Relaxed structures from a DFT study of NbZn2 (P63/mmc)

They can include metastable forms and reference structures, such as a clean host or a free molecule. Learned potentials proposed many of the starting structures, and made any amorphous part.

A crystal (NbZn2), relaxed in rev-vdW-DF2:
{"group": "P6_3/mmc", "cell": {"a": 5.034, "c": 16.244}, "sites": [["Nb", "4e", 0, 0, 0.0906], ["Nb", "4f", "1/3", "2/3", 0.657], ["Zn", "4f", "1/3", "2/3", 0.1269], ["Zn", "6g", 0, 0.5, 0], ["Zn", "6h", 0.1604, 0.3208, 0.25]]}
